Relaxed structures from a DFT study of the aqueous cleavage of the Si-C bond of Si(OH)2F-CH3 (a cluster model of a low-k organosilicate) by water; 3 further explicit waters

They can include metastable forms and fragments. Learned potentials proposed many of the starting structures.

The reactants' complex (1 C, 1 F, 13 H, 6 O and 1 Si atoms, singlet), relaxed in B3LYP-D4 in a continuum of water:
22
pbc="F F F"
O 0.865 -0.69 0.917
Si 0.58 0.846 1.415
O -0.51 1.606 0.471
F -0.085 0.61 2.881
C 2.077 1.89 1.613
O -0.683 -0.297 -2.874
O 1.606 -1.02 -1.594
O -2.316 -0.055 -0.674
O -1.477 -2.211 0.745
H -1.35 -0.225 -2.15
H -1.238 1.071 0.06
H 2.773 1.44 2.338
H 1.806 2.898 1.968
H 2.6 1.994 0.649
H -1.021 -0.988 -3.463
H 0.803 -0.755 -2.113
H 2.303 -0.402 -1.865
H 1.192 -0.819 -0.025
H -2.182 -0.884 -0.145
H -3.27 0.117 -0.686
H -0.608 -1.78 0.911
H -1.865 -2.344 1.623

The products' complex (1 C, 1 F, 13 H, 6 O and 1 Si atoms, singlet), relaxed in B3LYP-D4 in a continuum of water:
22
pbc="F F F"
O 2.695 0.031 0.436
Si 1.768 -1.282 0.697
O 1.209 -1.946 -0.675
F 2.733 -2.392 1.342
C -2.476 -0.904 -0.255
O 0.996 1.896 -0.592
O -0.632 1.395 1.582
O 0.399 -0.084 -2.437
O 0.616 -1.026 1.814
H 2.233 0.816 0.048
H 0.875 -1.32 -1.377
H -1.934 -1.856 -0.343
H -3.379 -0.932 -0.881
H -1.824 -0.084 -0.587
H 0.345 1.902 0.149
H -0.557 -0.137 -2.589
H 1.197 2.824 -0.789
H -1.582 1.296 1.406
H -2.762 -0.741 0.795
H 0.525 0.724 -1.887
H -0.573 1.987 2.349
H 0.128 -0.165 1.793

An intermediate (1 C, 1 F, 13 H, 6 O and 1 Si atoms, singlet), relaxed in B3LYP-D4 in a continuum of water:
22
pbc="F F F"
O 2.474 -1.29 -1.715
Si 1.352 -0.407 -0.81
O 0.035 0.328 -1.65
F 2.288 1.067 -1.18
C 1.524 -0.075 1.028
O -1.665 2.304 1.452
O -2.153 0.503 -0.356
O -1.907 -1.791 0.708
O 0.387 -1.874 -0.569
H 3.175 -0.73 -2.078
H 0.272 1.198 -2.007
H 1.169 0.942 1.264
H 2.587 -0.112 1.319
H 0.973 -0.791 1.655
H -1.809 3.213 1.142
H -0.72 2.262 1.674
H -1.293 0.458 -0.932
H -1.988 1.226 0.341
H -2.165 -0.404 0.145
H -1.757 -1.765 1.666
H -0.995 -1.897 0.288
H 0.215 -2.365 -1.386
